Relaxed structures: Ni3In7 with Sn on 7 of 14 In sites

The cell and atoms relaxed within their starting symmetry. The learned potential PET-MAD chose the sites of any additives.

The crystal (In7Ni6Sn7), relaxed in r2SCAN:
{"group": "R3m", "cell": {"a": 13.131, "c": 7.934}, "sites": [["In", "3a", 0, 0, 0.324], ["In", "18c", 0.0005, 0.2492, 0.4991], ["Ni", "9b", 0.1004, 0.5502, 0.8941], ["Ni", "9b", 0.2191, 0.4381, 0.4399], ["Sn", "3a", 0, 0, 0.673], ["Sn", "9b", 0.1086, 0.2172, 0.8896], ["Sn", "9b", 0.2146, 0.1073, 0.1125]]}
